Relaxed surfaces of Ti3Zn3O (Fd-3m)

Miller indices refer to the conventional cell with roughly a = 11.5 Å. A slab's termination, or an adsorbate's site, needn't be the most stable one. Unless it was free, the lattice is the bulk crystal's, which may come from another functional.

A (111) slab with ZnO beyond the crystal's formula (9 O, 24 Ti and 25 Zn atoms), relaxed in r2SCAN+rVV10:
58
Lattice="8.0333 0 0 -4.0167 6.9571 0 0 0 27.8184" pbc="T T F"
Zn 4.763 0.43 7.686
Zn 7.289 0.43 7.686
Zn 6.026 2.617 7.686
O 2.009 3.478 7.696
Zn 2.009 0.322 8.636
Zn -0.724 5.056 8.636
Zn 4.743 5.056 8.636
Ti 0.597 2.663 8.685
Ti 3.421 2.663 8.685
Ti 2.009 5.108 8.685
Ti 4.595 0.333 10.299
Ti 7.456 0.333 10.299
Ti 6.025 2.811 10.299
O 0.002 2.32 10.638
O 4.015 2.32 10.637
Zn -2.008 5.797 10.632
O 2.009 5.795 10.638
Ti 2.009 1.774 10.973
Ti 0.532 4.331 10.973
Ti 3.485 4.331 10.973
Zn -2.008 4.236 12.541
Zn -3.36 6.578 12.541
Zn -0.656 6.578 12.541
Ti -0.546 2.004 12.66
Ti 4.563 2.004 12.66
Ti 2.009 6.428 12.66
Zn 2.008 3.478 13.047
Zn 2.008 1.16 13.909
O 6.025 1.16 13.909
Zn 0 4.638 13.909
Zn 4.017 4.638 13.909
Zn -2.008 5.798 14.772
Ti 4.562 0.315 15.159
Ti 7.487 0.315 15.158
Ti 6.025 2.848 15.159
Zn 0.656 2.698 15.277
Zn 3.36 2.698 15.277
Zn 2.008 5.04 15.277
Ti 2.008 0.545 16.845
Ti -0.532 4.945 16.845
Ti 4.548 4.945 16.845
O 0.001 -0.001 17.181
O -2.009 3.481 17.181
Zn 2.008 3.479 17.186
O -0.002 6.956 17.181
Ti -0.578 1.986 17.519
Ti 4.594 1.986 17.519
Ti 2.008 6.465 17.519
Ti -2.009 4.168 19.133
Ti -3.421 6.613 19.133
Ti -0.597 6.613 19.133
Zn 2.007 1.997 19.182
Zn 0.724 4.22 19.182
Zn 3.291 4.22 19.182
Zn -0.746 1.889 20.133
Zn 4.761 1.889 20.133
O -2.009 5.798 20.123
Zn 2.007 6.659 20.133

A (111) slab with Zn4O2 beyond the crystal's formula (18 O, 48 Ti and 52 Zn atoms), relaxed in r2SCAN+rVV10:
118
Lattice="8.0333 0 0 0 13.9141 0 0 0 27.8184" pbc="T T F"
Zn 3.927 13.901 7.55
Zn 2.008 3.51 7.604
Zn 0.088 13.901 7.55
O 6.024 3.449 7.686
Zn 4.765 7.391 7.684
Zn 7.282 7.391 7.684
Zn 6.024 9.556 7.696
O 2.007 10.442 7.695
Zn 2.008 1.208 8.141
Ti 4.564 2.636 8.622
Ti 7.485 2.636 8.622
Zn 0.626 5.242 8.604
Zn 3.39 5.242 8.604
Zn 4.779 11.868 8.647
Zn 7.269 11.867 8.647
Ti 2.008 12.133 8.614
Zn 6.024 0.327 8.706
Ti 6.024 5.067 8.685
Zn 2.008 7.339 8.655
Ti 0.606 9.633 8.689
Ti 3.409 9.633 8.689
Ti 0.558 0.325 10.302
Ti 3.458 0.325 10.302
Ti 2.008 2.799 10.316
Ti 4.597 7.292 10.301
Ti 7.452 7.292 10.301
Ti 6.025 9.78 10.312
O 4.017 2.329 10.615
O 8.032 2.329 10.615
Zn 2.008 5.778 10.606
O 6.025 5.788 10.635
O 0.005 9.273 10.643
O 4.011 9.273 10.642
Zn 6.025 12.73 10.632
O 2.008 12.759 10.609
Ti 6.025 1.798 10.946
Ti 4.53 4.335 10.96
Ti 7.519 4.335 10.96
Ti 2.008 8.723 11.006
Ti 0.548 11.29 10.972
Ti 3.468 11.29 10.972
Zn 2.008 4.24 12.533
Zn 0.663 6.579 12.531
Zn 3.353 6.579 12.531
Zn 4.678 13.526 12.542
Zn 7.372 13.526 12.542
Ti 0.541 1.998 12.65
Zn 6.025 11.193 12.555
Ti 2.008 13.395 12.643
Ti 3.476 1.998 12.65
Ti 6.025 6.421 12.654
Ti 4.567 8.959 12.659
Ti 7.483 8.959 12.659
Zn 6.025 3.478 13.035
Zn 2.008 10.442 13.058
O 2.008 1.16 13.909
Zn 6.025 1.16 13.909
Zn -0.001 4.64 13.895
Zn 4.018 4.64 13.895
Zn 2.008 8.117 13.909
O 6.025 8.117 13.909
Zn 4.017 11.594 13.923
Zn 8.032 11.594 13.923
Zn 2.008 5.791 14.761
Zn 6.025 12.756 14.783
Ti 0.541 0.321 15.168
Ti 3.476 0.321 15.168
Ti 2.009 2.838 15.175
Ti 4.567 7.274 15.159
Ti 7.483 7.275 15.16
Ti 6.025 9.812 15.164
Zn 4.678 2.707 15.277
Zn 7.372 2.707 15.277
Zn 6.025 5.04 15.263
Zn 0.664 9.654 15.288
Zn 3.353 9.654 15.287
Zn 2.008 11.994 15.285
Ti 0.549 4.943 16.846
Ti 3.469 4.943 16.846
Ti 2.009 7.51 16.813
Ti 6.025 0.521 16.873
Ti 4.531 11.898 16.858
Ti 7.52 11.898 16.858
O 2.009 3.474 17.209
Zn 6.025 3.503 17.187
O 0.006 6.96 17.176
O 4.012 6.96 17.176
O 6.025 10.445 17.183
Zn 2.009 10.455 17.212
O -0.001 13.904 17.203
O 4.018 13.904 17.203
Ti 0.559 1.994 17.516
Ti 3.459 1.994 17.516
Ti 6.025 6.453 17.507
Ti 4.598 8.941 17.518
Ti 7.453 8.941 17.518
Ti 2.009 13.434 17.503
Zn 6.026 1.992 19.112
Ti 0.608 6.6 19.129
Ti 3.411 6.601 19.129
Ti 6.026 11.166 19.134
Ti 2.009 4.1 19.205
Zn 4.781 4.366 19.172
Zn 7.271 4.365 19.171
Zn 2.009 8.894 19.163
Zn 0.627 10.992 19.215
Zn 3.391 10.992 19.214
Ti 4.565 13.597 19.197
Ti 7.486 13.597 19.197
Zn 2.009 1.111 19.677
O 2.009 5.791 20.123
Zn 6.026 6.677 20.123
Zn 4.768 8.842 20.134
Zn 7.285 8.843 20.134
O 6.026 12.785 20.132
Zn 2.009 12.723 20.214
Zn 0.09 2.332 20.269
Zn 3.928 2.332 20.268

A (111) slab with O2 beyond the crystal's formula (18 O, 48 Ti and 48 Zn atoms), relaxed in r2SCAN+rVV10:
114
Lattice="8.0333 0 0 0 13.9141 0 0 0 27.8184" pbc="T T F"
Zn 2.009 3.448 7.689
O 6.025 3.407 7.701
Zn 4.764 7.424 7.677
Zn 7.282 7.425 7.677
Zn 6.024 9.607 7.701
O 2.008 10.501 7.706
Zn 2.008 1.034 8.205
Zn 0.634 5.253 8.58
Zn 3.382 5.254 8.579
Zn 2.007 7.364 8.631
Zn 6.025 0.311 8.738
Ti 4.571 2.691 8.7
Ti 7.478 2.691 8.7
Ti 6.025 5.091 8.651
Ti 0.6 9.649 8.687
Ti 3.415 9.649 8.687
Zn 4.756 11.988 8.697
Zn 7.294 11.987 8.697
Ti 2.008 12.093 8.746
Ti 0.541 0.281 10.237
Ti 3.475 0.28 10.236
Ti 2.008 2.715 10.288
Ti 4.596 7.296 10.288
Ti 7.454 7.296 10.288
Ti 6.025 9.772 10.322
Zn 2.008 5.81 10.586
O 6.025 5.79 10.61
O 0.002 9.277 10.644
O 4.014 9.277 10.644
O 4.018 2.313 10.659
O 8.031 2.313 10.659
O 2.008 12.744 10.687
Zn 6.025 12.725 10.69
Ti 6.025 1.773 10.944
Ti 4.532 4.347 10.957
Ti 7.517 4.347 10.957
Ti 2.008 8.748 10.992
Ti 0.527 11.288 10.987
Ti 3.489 11.288 10.987
Zn 2.008 4.241 12.496
Zn 0.663 6.578 12.521
Zn 3.354 6.578 12.521
Ti 0.546 1.998 12.647
Ti 3.47 1.998 12.647
Ti 6.025 6.427 12.638
Zn 6.025 11.182 12.588
Ti 2.008 13.401 12.644
Zn 4.666 13.533 12.563
Zn 7.384 13.533 12.563
Ti 4.561 8.956 12.668
Ti 7.489 8.956 12.668
Zn 6.025 3.481 13.034
Zn 2.008 10.435 13.071
O 2.008 1.16 13.909
Zn 6.025 1.16 13.909
Zn 0.013 4.633 13.885
Zn 4.004 4.633 13.884
Zn 2.008 8.117 13.909
O 6.025 8.117 13.909
Zn 0.013 11.601 13.934
Zn 4.004 11.601 13.934
Zn 2.008 5.798 14.747
Zn 6.025 12.752 14.785
Ti 0.547 0.321 15.172
Ti 3.47 0.321 15.171
Ti 2.008 2.832 15.174
Zn 6.025 5.051 15.23
Ti 4.561 7.277 15.151
Ti 7.489 7.277 15.151
Ti 6.025 9.806 15.181
Zn 4.666 2.7 15.255
Zn 7.384 2.7 15.255
Zn 0.663 9.655 15.297
Zn 3.354 9.655 15.297
Zn 2.008 11.993 15.322
Ti 0.528 4.945 16.832
Ti 3.489 4.945 16.831
Ti 2.009 7.485 16.827
Ti 6.025 0.546 16.874
Ti 4.533 11.886 16.861
Ti 7.518 11.886 16.862
O 2.009 3.489 17.131
Zn 6.025 3.509 17.128
O 4.019 0.006 17.16
O 8.032 0.006 17.16
O 0.003 6.956 17.174
O 4.014 6.956 17.174
Zn 2.008 10.424 17.233
O 6.025 10.443 17.208
Ti 6.025 6.462 17.497
Ti 4.596 8.938 17.53
Ti 7.454 8.938 17.53
Ti 2.009 13.519 17.53
Ti 0.541 2.039 17.582
Ti 3.476 2.038 17.582
Zn 6.025 2.008 19.081
Ti 2.009 4.14 19.072
Zn 4.756 4.246 19.121
Zn 7.294 4.246 19.121
Ti 0.601 6.584 19.131
Ti 3.417 6.584 19.131
Ti 4.572 13.542 19.118
Ti 7.479 13.542 19.118
Zn 2.009 8.869 19.187
Zn 0.634 10.979 19.239
Zn 3.383 10.98 19.238
Ti 6.025 11.143 19.167
Zn 2.009 1.285 19.613
O 2.009 5.733 20.112
Zn 6.026 6.626 20.118
Zn 4.768 8.808 20.141
Zn 7.286 8.809 20.142
Zn 2.008 12.786 20.129
O 6.025 12.826 20.118

A (111) slab with Zn6O2 beyond the crystal's formula (18 O, 48 Ti and 54 Zn atoms), relaxed in r2SCAN+rVV10:
120
Lattice="8.0333 0 0 0 13.9141 0 0 0 29.4924" pbc="T T F"
Zn 0 11.611 7.517
Zn 2.107 10.469 8.305
Zn 5.926 10.469 8.305
Zn 4.017 6.928 8.447
O 4.017 0.002 8.532
Zn 0 0.827 8.511
Zn 1.249 3.017 8.536
Zn 6.785 3.017 8.536
O 0 6.98 8.52
Zn 4.017 9.245 8.969
Zn 2.635 5.191 9.437
Zn 5.398 5.191 9.437
Ti 4.017 12.215 9.45
Ti 2.624 0.815 9.542
Ti 5.41 0.815 9.542
Zn 4.017 3.103 9.504
Ti 0 5.362 9.52
Ti 1.467 7.786 9.452
Ti 6.566 7.786 9.452
Zn 1.289 12.501 9.535
Zn 6.744 12.501 9.535
Zn 0 10.035 9.596
Ti 0 0.689 11.149
Ti 1.428 3.151 11.148
Ti 6.605 3.151 11.148
Ti 2.559 10.117 11.1
Ti 5.475 10.117 11.1
Ti 4.017 7.649 11.153
O 2.011 8.107 11.443
O 6.023 8.107 11.443
O 4.017 11.592 11.439
O 2.018 1.172 11.497
O 6.015 1.172 11.497
O 0 4.65 11.476
Zn 4.017 4.66 11.451
Zn 0 11.626 11.453
Ti 1.494 6.097 11.793
Ti 6.539 6.097 11.793
Ti 0 8.602 11.8
Ti 2.565 13.073 11.831
Ti 5.468 13.073 11.831
Ti 4.017 1.723 11.861
Zn 2.673 3.859 13.38
Zn 5.36 3.859 13.38
Zn 4.017 6.197 13.371
Zn 1.35 10.824 13.36
Zn 6.684 10.824 13.36
Zn 0 13.162 13.385
Ti 1.458 1.479 13.517
Ti 6.575 1.479 13.517
Ti 0 4.017 13.504
Ti 2.543 8.437 13.471
Ti 5.49 8.437 13.471
Ti 4.017 10.941 13.456
Zn 4.017 0.008 13.915
Zn 0 6.94 13.876
Zn 2.008 5.798 14.746
Zn 6.025 5.798 14.746
Zn 0 9.264 14.715
O 4.017 9.258 14.727
Zn 2.008 12.755 14.746
Zn 6.025 12.755 14.746
O 0 2.337 14.765
Zn 4.017 2.331 14.777
Zn 4.017 4.655 15.617
Zn 0 11.587 15.578
Ti 0 0.655 16.037
Ti 1.473 3.158 16.021
Ti 6.56 3.158 16.021
Ti 4.017 7.578 15.988
Ti 2.559 10.116 15.975
Ti 5.475 10.116 15.975
Zn 2.667 0.771 16.133
Zn 5.366 0.771 16.133
Zn 0 5.398 16.121
Zn 1.344 7.737 16.112
Zn 6.69 7.737 16.112
Zn 4.017 12.347 16.107
Ti 0 9.872 17.631
Ti 4.017 2.993 17.693
Ti 2.523 5.498 17.7
Ti 5.511 5.498 17.7
Ti 1.451 12.436 17.662
Ti 6.582 12.436 17.662
O 2.006 3.488 18.049
O 6.027 3.488 18.049
Zn 0 6.936 18.042
O 4.017 6.945 18.016
O 1.999 10.424 17.996
O 6.035 10.424 17.996
Zn 4.017 13.884 18.04
O 0 0.003 18.053
Ti 0 3.947 18.339
Ti 2.588 8.444 18.344
Ti 5.445 8.444 18.344
Ti 4.017 10.907 18.343
Ti 1.458 1.478 18.393
Ti 6.575 1.478 18.393
Zn 4.017 1.56 19.896
Ti 2.55 3.809 20.04
Ti 5.484 3.809 20.04
Ti 4.017 6.233 19.972
Zn 0 8.492 19.988
Ti 1.393 10.781 19.951
Ti 6.64 10.781 19.951
Zn 2.727 13.009 19.958
Zn 5.306 13.009 19.958
Ti 0 13.294 20.043
Zn 1.382 6.404 20.055
Zn 6.652 6.404 20.055
Zn 0 2.35 20.523
O 4.017 4.616 20.973
Zn 0 4.667 21.045
Zn 2.768 8.578 20.956
Zn 5.265 8.578 20.956
Zn 4.017 10.768 20.981
O 0 11.593 20.96
Zn 1.909 1.126 21.187
Zn 6.124 1.126 21.187
Zn 4.017 13.898 21.976

A (111) slab with Zn4O2 beyond the crystal's formula (18 O, 48 Ti and 52 Zn atoms), relaxed in r2SCAN+rVV10:
118
Lattice="8.0333 0 0 0 13.9141 0 0 0 29.4924" pbc="T T F"
Zn 1.998 5.802 7.542
Zn 2.011 3.307 8.323
Zn 4.175 7.026 8.325
Zn 7.865 7.035 8.318
Zn 3.952 0.027 8.496
O 6.018 3.46 8.518
O 1.995 10.45 8.541
Zn 1.799 1.015 8.987
Zn 6.021 8.436 8.953
Zn 6.173 0.306 9.484
Ti 4.587 2.604 9.466
Ti 7.44 2.681 9.523
Ti 6.012 5.148 9.458
Ti 0.594 9.601 9.53
Ti 3.428 9.592 9.514
Zn 4.867 11.854 9.464
Ti 2.088 12.068 9.543
Zn 0.647 5.033 9.585
Zn 3.361 5.003 9.569
Zn 2.003 7.35 9.59
Zn 7.376 12.023 9.579
Ti 0.505 0.296 11.106
Ti 1.974 2.823 11.088
Ti 4.589 7.314 11.082
Ti 7.447 7.317 11.083
Ti 6.031 9.818 11.123
Ti 3.371 0.348 11.162
O 6.016 5.805 11.445
O 4.007 2.316 11.458
O 8.011 2.32 11.482
Zn 2.019 5.787 11.474
O 0.002 9.288 11.497
O 4.012 9.286 11.484
O 2.008 12.743 11.506
Zn 5.992 12.761 11.491
Ti 6.019 1.757 11.794
Ti 4.57 4.303 11.812
Ti 7.471 4.328 11.837
Ti 2.006 8.759 11.844
Ti 0.545 11.298 11.82
Ti 3.517 11.289 11.806
Zn 2 4.229 13.37
Zn 0.652 6.577 13.362
Zn 3.364 6.586 13.366
Zn 6.033 11.192 13.398
Zn 4.667 13.541 13.39
Zn 7.375 13.528 13.393
Ti 0.55 1.998 13.466
Ti 3.466 2.012 13.491
Ti 6.026 6.434 13.464
Ti 4.568 8.957 13.486
Ti 7.489 8.951 13.492
Ti 2.001 13.393 13.503
Zn 6.015 3.468 13.89
Zn 2.017 10.446 13.91
O 2.008 1.16 14.746
Zn 6.025 1.16 14.746
Zn 4.01 4.641 14.725
Zn 8.025 4.636 14.73
Zn 2.008 8.117 14.746
O 6.025 8.117 14.746
Zn 0.007 11.593 14.768
Zn 4.025 11.597 14.763
Zn 2 5.787 15.583
Zn 6.035 12.765 15.602
Ti 0.55 0.307 16.001
Ti 3.467 0.321 16.026
Ti 2.016 2.84 15.99
Ti 4.561 7.282 16.001
Ti 7.482 7.276 16.007
Ti 6.024 9.799 16.028
Zn 4.675 2.705 16.1
Zn 7.383 2.692 16.102
Zn 6.017 5.041 16.094
Zn 0.653 9.647 16.127
Zn 3.364 9.656 16.13
Zn 2.017 12.004 16.122
Ti 2.011 7.474 17.648
Ti 6.031 0.562 17.698
Ti 0.5 4.944 17.687
Ti 3.472 4.935 17.673
Ti 4.579 11.905 17.656
Ti 7.48 11.93 17.681
O 0.01 0.003 18.035
O 4.039 -0.001 18.011
O 2.008 3.49 17.986
Zn 6.058 3.472 18.001
O 0.004 6.948 18.009
O 4.015 6.945 17.995
Zn 1.998 10.446 18.019
O 6.034 10.428 18.047
Ti 0.646 1.971 18.331
Ti 3.512 2.023 18.387
Ti 6.019 6.416 18.369
Ti 4.603 8.916 18.41
Ti 7.461 8.919 18.411
Ti 2.043 13.41 18.404
Ti 1.929 4.165 19.95
Zn 4.674 4.21 19.913
Zn 2.013 8.883 19.902
Zn 0.656 11.23 19.923
Zn 3.369 11.2 19.908
Zn 5.877 2.013 20.008
Zn 7.183 4.38 20.028
Ti 0.588 6.641 19.979
Ti 3.423 6.632 19.963
Ti 6.038 11.085 20.035
Ti 4.61 13.552 19.969
Ti 7.463 13.629 20.027
Zn 2.217 1.304 20.506
Zn 6.029 7.797 20.539
Zn 0.064 2.292 20.996
O 2.022 5.783 20.951
O 6.032 12.773 20.975
Zn 4.185 9.198 21.175
Zn 7.875 9.207 21.168
Zn 2.006 12.927 21.17
Zn 2.019 10.431 21.95

A (111) slab with Zn3O beyond the crystal's formula (9 O, 24 Ti and 27 Zn atoms), relaxed in r2SCAN+rVV10:
60
Lattice="8.0333 0 0 -4.0167 6.9571 0 0 0 27.8184" pbc="T T F"
Zn 4.09 0.042 7.503
Zn 7.96 0.042 7.503
Zn 6.025 3.394 7.503
O 2.008 3.479 7.69
Zn 6.025 1.16 8.151
Ti 0.567 2.646 8.631
Ti 3.45 2.646 8.631
Ti 2.008 5.143 8.631
Zn 2.008 0.366 8.718
Zn -0.688 5.035 8.718
Zn 4.704 5.035 8.718
Ti 4.567 0.318 10.293
Ti 7.483 0.318 10.293
Ti 6.025 2.843 10.293
O 0.006 2.322 10.618
O 4.011 2.322 10.618
Zn -2.008 5.798 10.645
O 2.008 5.791 10.618
Ti 2.008 1.789 10.983
Ti 0.545 4.323 10.983
Ti 3.472 4.323 10.983
Zn -2.008 4.237 12.542
Zn -3.36 6.578 12.542
Zn -0.657 6.578 12.542
Ti -0.553 2 12.639
Ti 4.57 2 12.639
Ti 2.008 6.436 12.639
Zn 2.008 3.479 13.058
Zn 2.008 1.16 13.909
O 6.025 1.16 13.909
Zn 0 4.638 13.909
Zn 4.017 4.638 13.909
Zn -2.008 5.798 14.761
Ti 4.57 0.319 15.18
Ti 7.48 0.319 15.18
Ti 6.025 2.84 15.18
Zn 0.657 2.698 15.277
Zn 3.36 2.698 15.277
Zn 2.008 5.039 15.277
Ti 2.008 0.53 16.836
Ti -0.545 4.953 16.836
Ti 4.562 4.953 16.836
O -2.008 3.485 17.2
Zn 2.008 3.479 17.174
O -4.011 6.954 17.2
O -0.006 6.954 17.2
Ti -0.55 2.001 17.525
Ti 4.567 2.001 17.525
Ti 2.008 6.433 17.525
Zn 2.008 1.953 19.1
Zn 0.688 4.241 19.1
Zn 3.329 4.241 19.1
Ti -2.008 4.133 19.188
Ti -3.45 6.63 19.188
Ti -0.567 6.63 19.188
Zn 6.025 1.16 19.668
O -2.008 5.798 20.128
Zn -0.073 2.277 20.315
Zn 4.09 2.277 20.315
Zn 2.008 5.882 20.315

A (111) slab with Zn8O2 beyond the crystal's formula (18 O, 48 Ti and 56 Zn atoms), relaxed in r2SCAN+rVV10:
122
Lattice="8.0333 0 0 0 13.9141 0 0 0 29.4924" pbc="T T F"
Zn 2.008 5.801 7.524
Zn 0.078 0.043 8.341
Zn 3.939 0.043 8.341
Zn 2.008 3.391 8.258
Zn 4.094 7.006 8.272
Zn 7.956 7.006 8.272
Zn 6.025 10.343 8.351
O 6.025 3.488 8.517
O 2.008 10.429 8.529
Zn 2.008 1.179 8.989
Zn 6.025 8.099 8.999
Ti 4.593 2.63 9.465
Ti 7.457 2.63 9.465
Ti 6.025 5.147 9.471
Ti 0.557 9.62 9.477
Ti 3.46 9.62 9.477
Ti 2.008 12.102 9.467
Zn 6.025 0.359 9.552
Zn 0.653 5.012 9.589
Zn 3.364 5.012 9.589
Zn 2.008 7.372 9.591
Zn 4.704 11.993 9.558
Zn 7.346 11.993 9.558
Ti 0.556 0.318 11.133
Ti 3.461 0.318 11.133
Ti 2.008 2.841 11.106
Ti 4.571 7.281 11.113
Ti 7.479 7.281 11.113
Ti 6.025 9.79 11.137
O 4.023 2.32 11.453
O 8.027 2.32 11.453
Zn 2.008 5.8 11.473
O 6.025 5.796 11.457
O 0.004 9.281 11.463
O 4.013 9.281 11.463
O 2.008 12.747 11.455
Zn 6.025 12.754 11.485
Ti 6.025 1.785 11.822
Ti 4.57 4.314 11.827
Ti 7.48 4.314 11.827
Ti 2.008 8.759 11.836
Ti 0.549 11.284 11.828
Ti 3.467 11.284 11.828
Zn 2.008 4.235 13.373
Zn 0.654 6.578 13.377
Zn 3.363 6.578 13.377
Zn 6.025 11.194 13.383
Zn 4.673 13.536 13.38
Zn 7.377 13.536 13.38
Ti 0.554 2.004 13.473
Ti 3.462 2.004 13.473
Ti 6.025 6.429 13.474
Ti 4.57 8.953 13.481
Ti 7.48 8.953 13.481
Ti 2.008 13.401 13.48
Zn 6.025 3.473 13.896
Zn 2.008 10.44 13.908
O 2.008 1.16 14.746
Zn 6.025 1.16 14.746
Zn 4.018 4.635 14.739
Zn 8.032 4.635 14.739
Zn 2.008 8.117 14.746
O 6.025 8.117 14.746
Zn 4.018 11.598 14.754
Zn 8.032 11.598 14.754
Zn 2.008 5.793 15.584
Zn 6.025 12.76 15.596
Ti 0.554 0.315 16.019
Ti 3.462 0.315 16.019
Ti 2.008 2.832 16.012
Ti 4.57 7.28 16.011
Ti 7.48 7.28 16.011
Ti 6.025 9.804 16.019
Zn 4.673 2.697 16.112
Zn 7.377 2.697 16.112
Zn 6.025 5.04 16.11
Zn 0.654 9.655 16.116
Zn 3.363 9.655 16.116
Zn 2.008 11.998 16.119
Ti 6.025 0.534 17.671
Ti 0.549 4.949 17.665
Ti 3.467 4.949 17.665
Ti 2.008 7.474 17.657
Ti 4.57 11.919 17.665
Ti 7.48 11.919 17.665
O 4.023 -0.001 18.04
O 8.027 -0.001 18.04
O 2.008 3.486 18.037
Zn 6.025 3.479 18.007
O 0.004 6.952 18.03
O 4.013 6.952 18.03
Zn 2.008 10.433 18.019
O 6.025 10.438 18.035
Ti 0.556 2.001 18.359
Ti 3.461 2.001 18.359
Ti 6.025 6.443 18.356
Ti 4.571 8.952 18.38
Ti 7.479 8.952 18.38
Ti 2.008 13.392 18.387
Zn 6.025 1.96 19.94
Zn 4.704 4.24 19.934
Zn 7.346 4.24 19.934
Zn 2.008 8.861 19.901
Zn 0.653 11.221 19.903
Zn 3.364 11.221 19.903
Ti 2.008 4.131 20.026
Ti 0.557 6.614 20.015
Ti 3.46 6.614 20.015
Ti 6.025 11.086 20.021
Ti 4.593 13.603 20.027
Ti 7.457 13.603 20.027
Zn 2.008 1.14 20.503
Zn 6.025 8.134 20.493
O 2.008 5.804 20.964
O 6.025 12.745 20.975
Zn 6.025 5.89 21.142
Zn 0.078 2.276 21.151
Zn 3.939 2.276 21.151
Zn 4.094 9.227 21.221
Zn 7.956 9.227 21.221
Zn 2.008 12.842 21.234
Zn 2.008 10.432 21.968

A (111) slab with Zn5O beyond the crystal's formula (9 O, 24 Ti and 29 Zn atoms), relaxed in r2SCAN+rVV10:
62
Lattice="8.0333 0 0 -4.0167 6.9571 0 0 0 29.4924" pbc="T T F"
Zn -2.008 5.798 7.529
Zn 4.098 0.047 8.276
Zn 7.952 0.047 8.276
Zn 6.025 3.385 8.276
O 2.008 3.479 8.518
Zn 6.025 1.16 8.997
Ti 0.565 2.645 9.473
Ti 3.452 2.645 9.473
Ti 2.008 5.145 9.473
Zn 2.008 0.406 9.597
Zn -0.653 5.015 9.597
Zn 4.669 5.015 9.597
Ti 4.575 0.322 11.111
Ti 7.475 0.322 11.111
Ti 6.025 2.834 11.111
O 0.004 2.321 11.46
O 4.013 2.321 11.46
Zn -2.008 5.798 11.481
O 2.008 5.793 11.46
Ti 2.008 1.801 11.836
Ti 0.556 4.317 11.836
Ti 3.461 4.317 11.836
Zn -2.008 4.233 13.378
Zn -3.364 6.58 13.378
Zn -0.653 6.58 13.378
Ti -0.554 1.999 13.477
Ti 4.571 1.999 13.477
Ti 2.008 6.437 13.477
Zn 2.008 3.479 13.911
Zn 2.008 1.16 14.746
O 6.025 1.16 14.746
Zn 0 4.638 14.746
Zn 4.017 4.638 14.746
Zn -2.008 5.798 15.582
Ti 4.571 0.32 16.016
Ti 7.479 0.32 16.016
Ti 6.025 2.839 16.016
Zn 0.653 2.696 16.115
Zn 3.364 2.696 16.115
Zn 2.008 5.044 16.115
Ti 2.008 0.518 17.656
Ti -0.556 4.959 17.656
Ti 4.572 4.959 17.656
O -2.008 3.483 18.032
Zn 2.008 3.479 18.011
O -4.013 6.955 18.032
O -0.004 6.955 18.032
Ti -0.559 1.997 18.382
Ti 4.575 1.997 18.382
Ti 2.008 6.443 18.382
Zn 2.008 1.913 19.896
Zn 0.653 4.261 19.896
Zn 3.364 4.261 19.896
Ti -2.008 4.131 20.019
Ti -3.452 6.631 20.019
Ti -0.565 6.631 20.019
Zn 6.025 1.16 20.495
O -2.008 5.798 20.974
Zn -0.081 2.272 21.216
Zn 4.098 2.272 21.216
Zn 2.008 5.892 21.216
Zn 2.008 3.479 21.964

A (111) slab with Ti3Zn2O2 beyond the crystal's formula (9 O, 24 Ti and 23 Zn atoms), relaxed in r2SCAN+rVV10:
56
Lattice="8.0333 0 0 -4.0167 6.9571 0 0 0 27.8184" pbc="T T F"
Zn 7.994 0.023 7.686
O 2.004 3.481 7.71
Zn 5.912 1.225 8.202
Zn 2.201 0.291 8.636
Zn 4.865 4.905 8.636
Ti 0.625 2.598 8.699
Ti 3.422 2.663 8.724
Zn -0.66 5.019 8.737
Ti 2.079 5.117 8.699
Ti 4.547 0.33 10.244
Ti 6.004 2.854 10.244
Ti 7.393 0.37 10.295
Zn -2.021 5.805 10.649
O 0 2.321 10.662
O 4.001 2.328 10.666
O 2.007 5.797 10.662
Ti 2.011 1.746 10.969
Ti 0.552 4.319 10.957
Ti 3.51 4.343 10.969
Zn -2.007 4.235 12.547
Zn -3.364 6.58 12.544
Zn -0.654 6.578 12.547
Ti 4.57 1.999 12.637
Ti -0.553 2.005 12.652
Ti 2.003 6.433 12.652
Zn 2.01 3.478 13.054
Zn 2.008 1.16 13.909
O 6.025 1.16 13.909
Zn 0 4.638 13.909
Zn 4.017 4.638 13.909
Zn -2.01 5.798 14.764
Ti 4.57 0.314 15.166
Ti 7.48 0.32 15.182
Ti 6.03 2.843 15.166
Zn 0.654 2.698 15.271
Zn 3.364 2.696 15.274
Zn 2.007 5.041 15.271
Ti 2.006 0.573 16.849
Ti 4.524 4.933 16.849
Ti -0.552 4.957 16.862
O -2.007 3.479 17.157
Zn 2.021 3.471 17.17
O -4.001 6.948 17.152
O 0 6.956 17.157
Ti 4.657 1.949 17.524
Ti -0.53 1.989 17.575
Ti 2.029 6.422 17.575
Ti -2.079 4.159 19.12
Zn 0.66 4.257 19.081
Ti -3.422 6.614 19.094
Ti -0.625 6.678 19.12
Zn 1.815 2.028 19.183
Zn 3.168 4.371 19.183
Zn 6.138 1.094 19.617
Zn 4.056 2.296 20.133
O -2.004 5.795 20.108
